Relaxed point defects in Y3InO6 (R-3)

Each is one defect in a periodic cell, named by the atoms that it adds and removes. Nearby atoms may have rearranged, and its site needn't be the most stable one. Unless it was free, the lattice is the bulk crystal's, which may come from another functional.

O in place of one Y atom (In6O37Y17, charge -3), loosely relaxed in r2SCAN:
60
Lattice="4.7601 -8.2447 0 -4.7601 -8.2447 0 0 0 -11.0646" pbc="T T T"
In 0.002 -16.428 -10.981
O -1.089 -12.079 -10.499
O 1.977 -11.254 -10.317
O -0.731 -9.175 -10.245
O 2.969 -8.393 -9.99
O 1.492 -5.694 -9.992
O -3.475 -6.994 -9.843
Y 0.955 -7.749 -9.686
Y 1.598 -3.564 -9.656
Y -2.323 -5.187 -9.616
O 0.671 -1.529 -9.624
In 0.069 -11.016 -9.156
Y 3.308 -10.165 -8.773
Y -2.366 -8.537 -8.749
O -0.521 -3.963 -8.721
O -0.955 -6.81 -8.643
O 1.862 -5.725 -8.552
O -1.842 -10.724 -8.058
O 1.171 -9.449 -8.078
O 1.106 -12.519 -8.05
In 0.032 -5.486 -7.335
O 3.638 -9.8 -6.575
O -2.809 -8.457 -6.552
O -0.723 -14.749 -6.366
Y 0.854 -13.241 -6.056
Y -2.311 -10.656 -5.934
Y 1.501 -9.135 -5.943
O 0.665 -7.036 -5.942
O -1.622 -5.285 -5.939
O 1.056 -4.184 -5.948
In -4.741 -8.241 -5.491
O -0.992 -12.289 -5.073
Y 2.401 -5.852 -5.071
Y -0.876 -3.313 -5.086
O 1.674 -11.235 -5.044
O -0.585 -9.445 -5.042
Y -1.435 -7.355 -5.047
O 0.774 -1.766 -4.463
O 2.84 -8.09 -4.371
O -3.537 -6.737 -4.365
In 0.044 -11.022 -3.678
O -1.124 -7.065 -2.889
O 1.925 -5.738 -2.898
O -0.753 -3.765 -2.947
O -1.64 -10.775 -2.381
O 0.656 -12.553 -2.288
O 1.038 -9.724 -2.267
Y 0.893 -2.189 -2.293
Y 2.427 -7.933 -2.203
Y -3.263 -6.396 -2.214
In 0.038 -5.503 -1.804
O 3.789 -9.57 -1.455
O -0.602 -14.942 -1.385
Y -1.447 -12.844 -1.352
Y 2.39 -11.332 -1.382
Y -0.879 -8.85 -1.356
O -3.1 -8.509 -1.376
O 0.71 -7.335 -0.845
O -1.852 -5.258 -0.767
O 1.136 -3.872 -0.831

O in place of one Y atom (In6O37Y17, charge -5), loosely relaxed in r2SCAN:
60
Lattice="4.7601 -8.2447 0 -4.7601 -8.2447 0 0 0 -11.0646" pbc="T T T"
In 4.729 -8.257 -10.996
O -1.66 -11.042 -10.948
O 0.058 -12.965 -10.574
O 1.977 -11.092 -10.338
O -0.59 -9.004 -10.021
O 2.97 -8.266 -9.946
O -3.394 -7.186 -9.936
Y -2.654 -5.18 -9.668
Y 1.408 -3.595 -9.656
Y 0.997 -7.561 -9.559
O 0.566 -1.552 -9.532
In -0.06 -11.105 -9.386
Y 3.206 -10.126 -8.751
O 1.556 -5.591 -8.77
Y -2.342 -8.594 -8.722
O -0.722 -3.94 -8.75
O -1.126 -6.764 -8.538
O -1.893 -10.844 -8.088
O 1.022 -12.381 -7.958
O 1.192 -9.328 -8.043
In -0.04 -5.44 -7.368
O 3.618 -9.828 -6.523
O -2.844 -8.528 -6.515
O -0.733 -14.8 -6.338
Y 0.829 -13.245 -6.038
Y -2.35 -10.708 -5.948
Y 1.469 -9.147 -5.941
O 0.633 -7.035 -5.924
O -1.658 -5.297 -5.872
O 0.999 -4.202 -5.918
In -0.004 -0.045 -5.428
O -1.025 -12.324 -5.124
O -0.611 -9.484 -5.085
Y 2.361 -5.885 -5.05
O 1.647 -11.242 -5.015
Y -1.455 -7.391 -5.027
Y -0.917 -3.331 -5.048
O 0.737 -1.822 -4.402
O 2.797 -8.13 -4.336
O -3.553 -6.802 -4.339
In -0.003 -11.047 -3.696
O -1.145 -7.164 -2.866
O 1.893 -5.813 -2.897
O -0.773 -3.835 -2.926
O -1.712 -10.903 -2.517
O 0.654 -12.635 -2.418
O 0.946 -9.793 -2.197
Y 2.356 -7.977 -2.158
Y -3.283 -6.489 -2.172
Y 0.89 -2.352 -2.233
In -0.013 -5.635 -1.807
O -0.638 -15.062 -1.449
Y 2.321 -11.414 -1.372
O 3.752 -9.667 -1.439
O -3.133 -8.637 -1.391
Y -1.309 -12.837 -1.188
Y -0.963 -9.123 -1.096
O -1.905 -5.3 -0.774
O 0.701 -7.353 -0.723
O 1.057 -4.143 -0.742

O in place of one Y atom (In6O37Y17, charge -2, atomic moments summing to 0.9 μB), loosely relaxed in r2SCAN:
60
Lattice="4.7601 -8.2447 0 -4.7601 -8.2447 0 0 0 -11.0646" pbc="T T T"
In -0.005 -16.413 -10.985
O -1.096 -12.151 -10.484
O 1.977 -11.25 -10.317
O -0.742 -9.219 -10.256
O 2.983 -8.377 -9.943
O -3.463 -6.998 -9.844
O 1.748 -5.749 -9.836
Y 0.938 -7.848 -9.688
Y 1.609 -3.491 -9.686
Y -2.332 -5.189 -9.65
O 0.672 -1.516 -9.623
In 0.068 -11.055 -9.154
Y 3.313 -10.18 -8.771
O -0.452 -4.012 -8.781
Y -2.365 -8.527 -8.747
O -0.888 -6.801 -8.692
O 1.944 -5.769 -8.464
O -1.848 -10.729 -8.073
O 1.163 -9.476 -8.087
O 1.137 -12.528 -8.048
In -0.044 -5.478 -7.296
O 3.637 -9.811 -6.583
O -2.815 -8.45 -6.565
O -0.749 -14.742 -6.4
Y 0.838 -13.231 -6.048
Y 1.495 -9.136 -5.952
O 0.645 -7.028 -5.97
O 1.033 -4.184 -5.978
Y -2.325 -10.648 -5.939
O -1.645 -5.279 -5.92
In -4.754 -8.235 -5.507
O -1.015 -12.283 -5.071
O -0.594 -9.441 -5.054
Y 2.387 -5.849 -5.075
Y -0.891 -3.296 -5.064
O 1.663 -11.226 -5.045
Y -1.455 -7.365 -5.037
O 0.766 -1.759 -4.462
O 2.827 -8.076 -4.388
O -3.562 -6.732 -4.382
In 0.033 -11.004 -3.683
O -1.127 -7.061 -2.889
O 1.914 -5.729 -2.901
O -0.748 -3.749 -2.931
O -1.649 -10.759 -2.374
O 0.654 -12.542 -2.304
O 1.025 -9.7 -2.269
Y 0.885 -2.181 -2.284
Y 2.425 -7.925 -2.214
Y -3.277 -6.392 -2.227
In 0.026 -5.497 -1.817
O -0.614 -14.929 -1.384
Y -1.434 -12.83 -1.394
Y 2.378 -11.318 -1.39
O 3.778 -9.557 -1.44
Y -0.891 -8.83 -1.367
O -3.11 -8.501 -1.376
O 0.718 -7.301 -0.797
O -1.863 -5.251 -0.783
O 1.145 -3.901 -0.796

O in place of one Y atom (In6O37Y17, charge -4, atomic moments summing to 0.9 μB), loosely relaxed in r2SCAN:
60
Lattice="4.7601 -8.2447 0 -4.7601 -8.2447 0 0 0 -11.0646" pbc="T T T"
In 4.713 -8.255 -10.993
O -1.36 -11.259 -10.879
O -0.151 -13.128 -10.486
O 1.906 -11.171 -10.34
O -0.701 -8.958 -10.061
O 2.931 -8.319 -9.973
O -3.544 -7.089 -9.842
Y 0.966 -7.569 -9.58
Y -2.591 -5.171 -9.626
Y 1.479 -3.625 -9.645
O 0.599 -1.572 -9.588
In -0.014 -10.988 -9.224
Y 3.223 -10.148 -8.776
O 1.551 -5.621 -8.778
O -0.677 -3.938 -8.777
Y -2.41 -8.545 -8.718
O -1.153 -6.731 -8.573
O -1.902 -10.804 -8.076
O 1.142 -9.379 -8.081
O 1.053 -12.372 -7.953
In -0.037 -5.447 -7.37
O 3.61 -9.823 -6.558
O -2.845 -8.511 -6.512
O -0.73 -14.782 -6.343
Y 0.835 -13.248 -6.023
Y 1.465 -9.158 -5.956
O 0.631 -7.048 -5.955
Y -2.351 -10.692 -5.934
O -1.651 -5.296 -5.875
O 1.002 -4.194 -5.933
In -0.01 -0.034 -5.446
O -1.027 -12.32 -5.1
O -0.606 -9.48 -5.077
Y 2.358 -5.883 -5.076
Y -0.916 -3.326 -5.054
O 1.65 -11.241 -5.007
Y -1.449 -7.39 -5.025
O 2.787 -8.126 -4.363
O 0.727 -1.808 -4.411
O -3.546 -6.797 -4.338
In -0.002 -11.041 -3.688
O 1.902 -5.797 -2.896
O -0.759 -3.838 -2.921
O -1.131 -7.182 -2.847
O -1.71 -10.866 -2.483
O 0.651 -12.632 -2.38
O 0.97 -9.783 -2.214
Y 2.369 -7.985 -2.191
Y -3.266 -6.497 -2.184
Y 0.883 -2.314 -2.25
In -0.009 -5.611 -1.799
O -0.621 -15.063 -1.463
Y 2.335 -11.403 -1.386
O 3.75 -9.658 -1.45
Y -1.37 -12.889 -1.304
O -3.108 -8.631 -1.327
Y -0.917 -9.075 -1.139
O -1.912 -5.3 -0.754
O 0.719 -7.337 -0.738
O 1.103 -4.092 -0.744

O in place of one In atom (In5O37Y18, charge +1, atomic moments summing to 1.7 μB), loosely relaxed in r2SCAN:
60
Lattice="4.7601 -8.2447 0 -4.7601 -8.2447 0 0 0 -11.0646" pbc="T T T"
O -1.135 -12.543 -10.322
O 1.9 -11.167 -10.318
O -0.74 -9.206 -10.259
O -3.945 -9.647 -10.106
Y 1.509 -3.708 -9.686
Y 0.919 -7.671 -9.64
Y -2.289 -5.063 -9.646
O 3.074 -8.021 -9.544
O -3.652 -6.849 -9.53
In -0.031 -10.996 -9.22
Y -0.885 -14.369 -8.824
Y 3.228 -10.013 -8.797
Y -2.335 -8.483 -8.75
O -0.991 -6.738 -8.768
O 1.649 -5.695 -8.757
O -0.558 -3.834 -8.787
O 0.776 -12.735 -8.16
O -2.023 -10.723 -8.202
O 1.107 -9.488 -8.122
In 0.005 -5.452 -7.363
O -0.766 -14.714 -6.611
O 3.611 -9.764 -6.625
O -2.849 -8.427 -6.603
Y 0.855 -13.183 -5.97
Y -2.371 -10.639 -5.987
Y 1.444 -9.113 -5.953
O 0.598 -7.024 -5.988
O -1.672 -5.253 -6.011
O 1.009 -4.162 -5.986
In 4.742 -8.225 -5.524
O -1.051 -12.286 -5.074
O 1.634 -11.208 -5.052
O -0.65 -9.434 -5.066
Y -1.485 -7.347 -5.053
Y 2.329 -5.827 -5.097
Y -0.91 -3.281 -5.119
O 2.837 -8.016 -4.452
O -3.631 -6.69 -4.425
O 0.753 -1.758 -4.449
In -0.032 -10.977 -3.7
O 1.831 -5.704 -2.935
O -0.787 -3.781 -2.929
O -1.274 -7.168 -2.809
O 0.594 -12.542 -2.322
O -1.671 -10.732 -2.277
O 1.023 -9.701 -2.28
Y 2.46 -7.895 -2.253
Y 0.855 -2.312 -2.321
Y -3.404 -6.381 -2.231
In -0.047 -5.558 -1.832
O 3.734 -9.643 -1.573
O -0.658 -14.909 -1.51
Y -1.496 -12.874 -1.43
Y 2.288 -11.373 -1.416
Y -0.785 -8.848 -1.349
O -3.202 -8.606 -1.023
O 0.78 -7.27 -0.753
O -1.952 -5.294 -0.756
O 1.107 -4 -0.768
O -4.229 -8.667 -0.026

O in place of one In atom (In5O37Y18, charge -1), loosely relaxed in r2SCAN:
60
Lattice="4.7601 -8.2447 0 -4.7601 -8.2447 0 0 0 -11.0646" pbc="T T T"
O -1.116 -12.533 -10.326
O 1.915 -11.146 -10.32
O -0.709 -9.2 -10.239
O -3.794 -9.705 -10.02
Y 1.537 -3.703 -9.661
Y 0.945 -7.66 -9.644
Y -2.319 -5.086 -9.629
O 3.082 -8.026 -9.542
O -3.589 -6.824 -9.475
In -0.017 -10.974 -9.204
Y -0.787 -14.395 -8.863
Y 3.255 -10.011 -8.812
Y -2.351 -8.418 -8.77
O -0.933 -6.719 -8.776
O -0.545 -3.838 -8.764
O 1.701 -5.7 -8.714
O -1.997 -10.713 -8.164
O 0.768 -12.646 -8.114
O 1.134 -9.457 -8.106
In 0.016 -5.445 -7.363
O -0.746 -14.709 -6.616
O 3.614 -9.759 -6.624
O -2.849 -8.413 -6.582
Y 0.852 -13.17 -5.976
Y -2.381 -10.619 -5.98
Y 1.447 -9.104 -5.95
O 0.586 -7.012 -5.969
O -1.674 -5.246 -6.005
O 1.003 -4.15 -5.977
In 4.741 -8.215 -5.51
O -1.055 -12.274 -5.086
O -0.654 -9.422 -5.076
Y 2.327 -5.816 -5.095
Y -0.905 -3.275 -5.079
O 1.629 -11.194 -5.041
Y -1.502 -7.33 -5.027
O 2.822 -7.987 -4.478
O -3.643 -6.68 -4.401
O 0.75 -1.747 -4.446
In -0.061 -10.968 -3.688
O 1.809 -5.698 -2.962
O -0.771 -3.881 -2.97
O -1.29 -7.175 -2.807
O 0.581 -12.541 -2.342
O -1.712 -10.743 -2.297
O 0.932 -9.685 -2.284
Y 0.772 -2.263 -2.251
Y 2.469 -7.927 -2.247
Y -3.443 -6.401 -2.159
O 3.601 -9.692 -1.842
In -0.061 -5.564 -1.833
O -0.703 -14.875 -1.506
Y 2.292 -11.341 -1.464
Y -1.519 -12.875 -1.445
Y -0.836 -8.848 -1.329
O -3.135 -8.536 -1.033
O 0.768 -7.26 -0.75
O -1.961 -5.273 -0.75
O 1.088 -4.001 -0.74
O -4.231 -9.122 -0.219

O in place of one In atom (In5O37Y18, charge -3), loosely relaxed in r2SCAN:
60
Lattice="4.7601 -8.2447 0 -4.7601 -8.2447 0 0 0 -11.0646" pbc="T T T"
O -1.108 -12.504 -10.318
O 1.923 -11.212 -10.279
O -0.787 -9.276 -10.28
Y 0.869 -7.722 -9.608
Y -2.314 -5.168 -9.598
Y 1.493 -3.65 -9.63
O 2.986 -8.033 -9.464
O -3.632 -6.858 -9.515
O 0.675 -1.664 -9.546
In 0.006 -11.014 -9.184
Y -0.834 -14.422 -8.928
Y 3.386 -10.052 -8.854
Y -2.52 -8.583 -8.861
O -0.994 -6.837 -8.692
O 1.665 -5.721 -8.731
O -0.607 -3.984 -8.712
O 0.787 -12.725 -8.106
O -1.873 -10.832 -8.078
O 1.093 -9.5 -8.087
In 0.035 -5.507 -7.36
O -0.744 -14.754 -6.616
O 3.625 -9.823 -6.594
O -2.852 -8.508 -6.6
Y 0.879 -13.225 -5.996
Y -2.343 -10.678 -5.959
Y 1.483 -9.174 -5.973
O 0.647 -7.069 -5.981
O -1.636 -5.285 -5.988
O 1.035 -4.213 -5.935
In 0.001 -0.02 -5.514
O -1.01 -12.348 -5.054
O 1.657 -11.258 -5.05
O -0.617 -9.487 -5.07
Y -1.448 -7.388 -5.115
Y 2.361 -5.885 -5.053
Y -0.866 -3.322 -5.044
O 2.838 -8.06 -4.456
O -3.564 -6.721 -4.465
O 0.755 -1.774 -4.419
In 0.004 -11.032 -3.668
O -1.062 -7.052 -2.974
O 1.837 -5.708 -2.934
O -0.793 -3.817 -2.924
O 0.661 -12.541 -2.268
O -1.667 -10.792 -2.331
O 0.979 -9.722 -2.297
Y 2.41 -7.991 -2.173
Y -3.161 -6.434 -2.247
Y 0.829 -2.071 -2.155
O -0.578 -14.903 -2.116
In 0.025 -5.503 -1.821
O 3.639 -9.648 -1.532
O -2.998 -8.453 -1.507
Y -1.469 -12.868 -1.438
Y 2.353 -11.351 -1.382
Y -0.884 -8.835 -1.381
O 0.689 -7.288 -0.723
O 3.64 -6.754 -0.725
O -1.858 -5.304 -0.718
O 1.142 -3.944 -0.747

O in place of one In atom (In5O37Y18, charge -5), relaxed in r2SCAN:
60
Lattice="4.7601 -8.2447 0 -4.7601 -8.2447 0 0 0 -11.0646" pbc="T T T"
O -3.562 -9.953 -10.61
O 1.94 -11.192 -10.369
O -0.649 -9.213 -10.39
O -1.088 -12.57 -10.341
Y 0.921 -7.713 -9.65
Y -2.347 -5.188 -9.728
O -3.682 -6.883 -9.641
O 3.085 -8.045 -9.527
Y 1.502 -3.556 -9.547
In 0.105 -10.991 -9.296
Y -2.601 -8.655 -9.03
Y -0.825 -14.383 -8.917
O -0.664 -4.008 -8.884
O -1.005 -6.835 -8.816
Y 3.441 -10.036 -8.727
O 1.672 -5.732 -8.704
O 0.848 -12.749 -8.173
O -1.617 -10.817 -8.18
O 1.162 -9.466 -8.123
O 0.752 -1.872 -8.035
In -0.057 -5.47 -7.433
O -0.773 -14.692 -6.661
O -2.826 -8.227 -6.647
O 3.405 -9.743 -6.496
Y -2.544 -10.519 -6.212
Y 0.847 -13.137 -6.029
Y 1.373 -9.113 -5.97
O 0.573 -7.006 -6.028
O -1.673 -5.182 -6.016
O 0.947 -4.167 -6.003
In 4.735 -8.206 -5.598
O -1.101 -12.247 -5.2
O -0.75 -9.414 -5.132
Y -1.518 -7.289 -5.126
Y 2.307 -5.781 -5.149
O 1.575 -11.208 -5.034
Y -0.888 -3.211 -5.021
O 0.705 -1.68 -4.553
O 2.805 -7.935 -4.492
O -3.664 -6.597 -4.488
In -0.178 -10.962 -3.748
O -1.059 -6.942 -3.016
O 1.847 -5.635 -3.024
O -0.807 -3.711 -2.896
O 0.541 -12.456 -2.371
O 0.935 -9.625 -2.446
O -1.715 -10.758 -2.261
Y 2.463 -7.869 -2.271
Y -3.416 -6.369 -2.277
In -0.023 -5.464 -1.892
O -2.97 -8.346 -1.716
Y 0.829 -2.009 -1.693
O -0.697 -14.824 -1.579
Y 2.256 -11.292 -1.498
O 3.54 -9.573 -1.533
Y -0.884 -8.735 -1.472
Y -1.538 -12.843 -1.425
O 0.791 -7.236 -0.786
O -1.977 -5.27 -0.839
O 1.105 -4.145 -0.681

O in place of one In atom (In5O37Y18, charge -2, atomic moments summing to 0.9 μB), loosely relaxed in r2SCAN:
60
Lattice="4.7601 -8.2447 0 -4.7601 -8.2447 0 0 0 -11.0646" pbc="T T T"
O -1.096 -12.471 -10.315
O 1.922 -11.217 -10.312
O -0.799 -9.259 -10.305
Y 0.82 -7.711 -9.651
O -3.666 -6.848 -9.562
Y -2.323 -5.173 -9.634
Y 1.489 -3.64 -9.627
O 0.651 -1.662 -9.555
O 3.001 -8.054 -9.525
In 0.017 -10.983 -9.195
Y -0.829 -14.364 -8.922
Y 3.386 -10.11 -8.854
Y -2.541 -8.573 -8.879
O 1.661 -5.739 -8.769
O -1.008 -6.836 -8.718
O -0.61 -3.994 -8.728
O 0.785 -12.715 -8.127
O -1.866 -10.81 -8.104
O 1.135 -9.451 -8.125
In 0.037 -5.521 -7.373
O -0.755 -14.758 -6.632
O 3.625 -9.819 -6.611
O -2.854 -8.494 -6.618
Y 0.886 -13.224 -6.012
Y -2.338 -10.675 -5.981
Y 1.494 -9.163 -5.978
O 0.659 -7.065 -5.98
O -1.635 -5.292 -6.006
O 1.045 -4.219 -5.962
In 0.01 -0.024 -5.536
O -1.005 -12.341 -5.089
O 1.668 -11.255 -5.065
O -0.61 -9.48 -5.085
Y -1.449 -7.387 -5.131
Y 2.379 -5.875 -5.066
Y -0.856 -3.326 -5.073
O -3.589 -6.724 -4.456
O 2.87 -8.048 -4.433
O 0.763 -1.78 -4.445
In 0.004 -11.037 -3.701
O -1.065 -7.02 -2.988
O 1.99 -5.752 -2.876
O -0.749 -3.819 -2.943
O 0.622 -12.589 -2.321
O -1.654 -10.802 -2.336
O 0.993 -9.721 -2.321
Y -3.168 -6.442 -2.266
Y 2.426 -8.011 -2.183
Y 0.83 -2.087 -2.192
In 0.053 -5.505 -1.846
O -3.005 -8.463 -1.564
O 3.646 -9.65 -1.535
O -0.499 -14.944 -1.412
Y -1.468 -12.792 -1.392
Y 2.353 -11.366 -1.421
Y -0.891 -8.83 -1.417
O 0.676 -7.294 -0.759
O -1.86 -5.3 -0.759
O 1.153 -3.947 -0.753
O 3.325 -6.82 -0.352

O in place of one In atom (In5O37Y18, charge -4, atomic moments summing to 0.9 μB), loosely relaxed in r2SCAN:
60
Lattice="4.7601 -8.2447 0 -4.7601 -8.2447 0 0 0 -11.0646" pbc="T T T"
O -3.697 -9.877 -10.479
O 1.9 -11.181 -10.372
O -0.698 -9.21 -10.366
O -1.111 -12.554 -10.338
Y 0.886 -7.682 -9.66
Y -2.355 -5.158 -9.717
O 3.029 -8.011 -9.569
O -3.684 -6.844 -9.614
Y 1.487 -3.595 -9.587
In 0.053 -10.984 -9.274
Y -2.548 -8.562 -9.001
Y -0.839 -14.386 -8.912
O -0.664 -3.993 -8.872
Y 3.338 -10.02 -8.837
O -1.015 -6.805 -8.784
O 1.659 -5.719 -8.712
O 0.673 -1.746 -8.316
O 0.826 -12.713 -8.16
O -1.695 -10.825 -8.15
O 1.139 -9.45 -8.128
In -0.048 -5.457 -7.423
O -0.765 -14.698 -6.649
O -2.832 -8.339 -6.613
O 3.493 -9.758 -6.543
Y -2.438 -10.558 -6.122
Y 0.854 -13.148 -6.028
Y 1.42 -9.111 -5.979
O 0.592 -7.003 -6.021
O -1.666 -5.202 -6.006
O 0.97 -4.131 -6.029
In 4.744 -8.216 -5.559
O -1.079 -12.253 -5.171
O 1.605 -11.203 -5.056
O -0.696 -9.42 -5.123
Y -1.498 -7.304 -5.115
Y 2.313 -5.789 -5.143
Y -0.883 -3.229 -5.036
O 2.816 -7.952 -4.485
O -3.644 -6.632 -4.478
O 0.728 -1.703 -4.451
In -0.113 -10.968 -3.734
O -1.091 -6.979 -2.996
O 1.847 -5.651 -3.016
O -0.798 -3.738 -2.921
O 0.567 -12.489 -2.375
O 0.955 -9.64 -2.414
O -1.694 -10.757 -2.295
Y 2.476 -7.888 -2.246
Y -3.406 -6.413 -2.24
In -0.021 -5.473 -1.887
Y 0.815 -2.043 -1.94
O -0.696 -14.828 -1.572
O 3.573 -9.603 -1.562
O -2.986 -8.404 -1.596
Y 2.271 -11.308 -1.493
Y -0.876 -8.751 -1.462
Y -1.519 -12.842 -1.435
O 0.776 -7.221 -0.785
O -1.956 -5.274 -0.825
O 1.113 -4.055 -0.73

Y in place of one O atom (In6O35Y19, charge +1, atomic moments summing to 1.6 μB), loosely relaxed in r2SCAN:
60
Lattice="4.7601 -8.2447 0 -4.7601 -8.2447 0 0 0 -11.0646" pbc="T T T"
In 0.019 -0.062 -11.04
O -1.144 -12.343 -10.361
O 1.91 -11.194 -10.29
O -0.753 -9.204 -10.319
Y 0.851 -7.683 -9.782
O -3.632 -6.921 -9.782
Y -2.263 -5.161 -9.688
Y 1.494 -3.594 -9.635
O 0.638 -1.536 -9.609
O 3.167 -8.013 -9.534
Y -0.701 -14.095 -9.156
In 0.034 -10.902 -9.189
Y 3.294 -10.218 -8.808
Y -2.36 -8.553 -8.758
O -0.956 -6.781 -8.842
O -0.557 -3.979 -8.79
O 1.766 -5.789 -8.734
O 0.811 -12.734 -8.178
O -1.861 -10.759 -8.128
O 1.128 -9.325 -8.082
In 0.017 -5.49 -7.399
Y 2.695 -7.591 -7.261
O 3.383 -9.891 -6.643
O -2.526 -8.468 -6.586
O 0.678 -7.057 -6.082
O -1.631 -5.259 -6.054
Y 0.896 -13.236 -5.975
Y -2.32 -10.635 -5.956
O 0.987 -4.139 -5.985
Y 1.283 -9.352 -5.734
In -4.553 -8.125 -5.59
O -1.032 -12.363 -5.065
Y -0.902 -3.271 -5.11
Y -1.397 -7.305 -5.038
O 1.609 -11.382 -4.936
O -0.712 -9.491 -4.85
Y 2.182 -5.682 -4.906
O 2.624 -7.979 -4.519
O 0.738 -1.71 -4.498
O -3.472 -6.595 -4.375
In -0.057 -11.121 -3.594
O -1.116 -7.032 -2.857
O -0.749 -3.728 -2.933
O 1.89 -5.707 -2.803
O -1.703 -10.808 -2.29
O 1.03 -9.716 -2.323
Y 2.412 -7.934 -2.307
Y 0.86 -2.198 -2.31
O 0.591 -12.573 -2.195
Y -3.291 -6.391 -2.208
In -0.017 -5.481 -1.799
Y -0.89 -8.832 -1.45
Y -1.503 -12.86 -1.374
Y 2.344 -11.331 -1.414
O 3.724 -9.563 -1.36
O -3.119 -8.506 -1.386
O -0.666 -14.956 -1.258
O 0.784 -7.293 -0.816
O -1.894 -5.25 -0.764
O 1.102 -3.946 -0.713

Y in place of one O atom (In6O35Y19, charge +3), loosely relaxed in r2SCAN:
60
Lattice="4.7601 -8.2447 0 -4.7601 -8.2447 0 0 0 -11.0646" pbc="T T T"
Y 0.897 -13.33 -10.987
O -1.096 -12.545 -10.423
O -0.804 -9.24 -10.306
O 1.881 -11.479 -10.246
O 0.593 -1.399 -9.889
Y 1.425 -3.541 -9.77
Y 0.847 -7.692 -9.701
O 3.077 -7.979 -9.607
O -3.66 -6.685 -9.497
In -0.067 -10.916 -9.129
O 1.658 -5.666 -8.912
Y 3.332 -10.035 -8.846
Y -2.474 -8.576 -8.849
Y -0.998 -14.349 -8.617
Y -2.201 -5.12 -8.584
O -0.454 -3.839 -8.62
O -0.926 -6.899 -8.549
O -2.006 -10.788 -8.204
O 1.169 -9.469 -8.193
O 0.532 -12.669 -7.984
In 0.323 -5.523 -7.339
O 3.582 -9.821 -6.662
O -2.898 -8.525 -6.68
O -0.843 -14.755 -6.519
O -1.749 -5.236 -6.358
Y -2.362 -10.692 -5.998
Y 1.473 -9.195 -5.999
O 0.69 -7.087 -5.982
O 1.06 -4.259 -5.872
Y 0.757 -13.176 -5.843
In -0.022 -0.065 -5.587
Y -1.436 -7.417 -5.311
Y -0.885 -3.328 -5.178
O -0.632 -9.503 -5.148
O 1.65 -11.279 -4.965
Y 2.345 -5.92 -4.98
O -1.08 -12.356 -4.912
O -3.571 -6.742 -4.602
O 0.733 -1.796 -4.531
O 2.857 -8.124 -4.427
In -0.033 -10.99 -3.669
O -1.073 -7.092 -3.097
O -0.762 -3.788 -3.011
O 1.937 -5.866 -2.847
Y -3.14 -6.53 -2.547
O -1.707 -10.774 -2.352
Y 0.84 -2.141 -2.367
O 0.99 -9.81 -2.251
Y 2.291 -8.058 -2.317
O 0.539 -12.698 -2.097
In -0.036 -5.562 -1.892
Y -1.698 -12.784 -1.551
O -3.098 -8.468 -1.552
Y 2.493 -11.347 -1.521
O 3.698 -9.556 -1.445
Y -0.918 -8.836 -1.402
O -1.947 -5.366 -0.908
O 1.039 -3.932 -0.856
O 0.703 -7.316 -0.809
In 4.626 -8.012 -0.176

Y in place of one O atom (In6O35Y19, charge +5), loosely relaxed in r2SCAN:
60
Lattice="4.7601 -8.2447 0 -4.7601 -8.2447 0 0 0 -11.0646" pbc="T T T"
Y 0.914 -13.264 -10.963
In 0.051 -0.105 -11.003
O -1.149 -12.683 -10.492
O 1.863 -11.437 -10.267
O -0.81 -9.298 -10.332
O 3.134 -8.031 -9.779
Y 0.858 -7.748 -9.715
O -3.724 -6.85 -9.717
Y 1.444 -3.66 -9.736
O 0.641 -1.567 -9.697
In -0.042 -10.94 -9.118
O 1.657 -5.768 -8.882
Y 3.316 -10.126 -8.781
Y -2.398 -8.685 -8.773
Y -0.997 -14.41 -8.645
Y -2.153 -5.25 -8.635
O -0.477 -3.925 -8.627
O -0.907 -7.003 -8.521
O -1.942 -10.878 -8.181
O 1.192 -9.479 -8.195
O 0.57 -12.789 -8.135
In 0.337 -5.559 -7.301
O 3.578 -9.825 -6.651
O -2.9 -8.549 -6.672
O -0.855 -14.75 -6.537
O -1.761 -5.257 -6.4
Y -2.364 -10.718 -5.973
Y 1.482 -9.176 -5.988
Y 0.751 -13.163 -5.909
O 0.704 -7.086 -5.934
O 1.063 -4.273 -5.847
In -0.027 -0.048 -5.597
Y -1.432 -7.422 -5.338
O -0.624 -9.493 -5.177
Y -0.897 -3.34 -5.197
O 1.645 -11.293 -4.967
O -1.061 -12.351 -4.872
Y 2.369 -5.91 -4.949
O -3.564 -6.708 -4.645
O 0.714 -1.787 -4.572
O 2.865 -8.117 -4.4
In -0.03 -10.928 -3.698
O -1.035 -7.035 -3.097
O -0.781 -3.698 -2.991
O 2.008 -5.83 -2.766
Y -3.042 -6.349 -2.642
Y 0.773 -2.029 -2.455
O -1.774 -10.58 -2.425
Y 2.191 -8.036 -2.337
O 0.94 -9.802 -2.21
O 0.483 -12.732 -2.017
In -0.007 -5.479 -1.853
Y -1.745 -12.562 -1.597
Y 2.507 -11.261 -1.477
O -3.288 -8.197 -1.489
O 3.687 -9.379 -1.416
Y -0.979 -8.738 -1.386
O -1.927 -5.273 -0.897
O 1.002 -3.783 -0.862
O 0.656 -7.279 -0.799
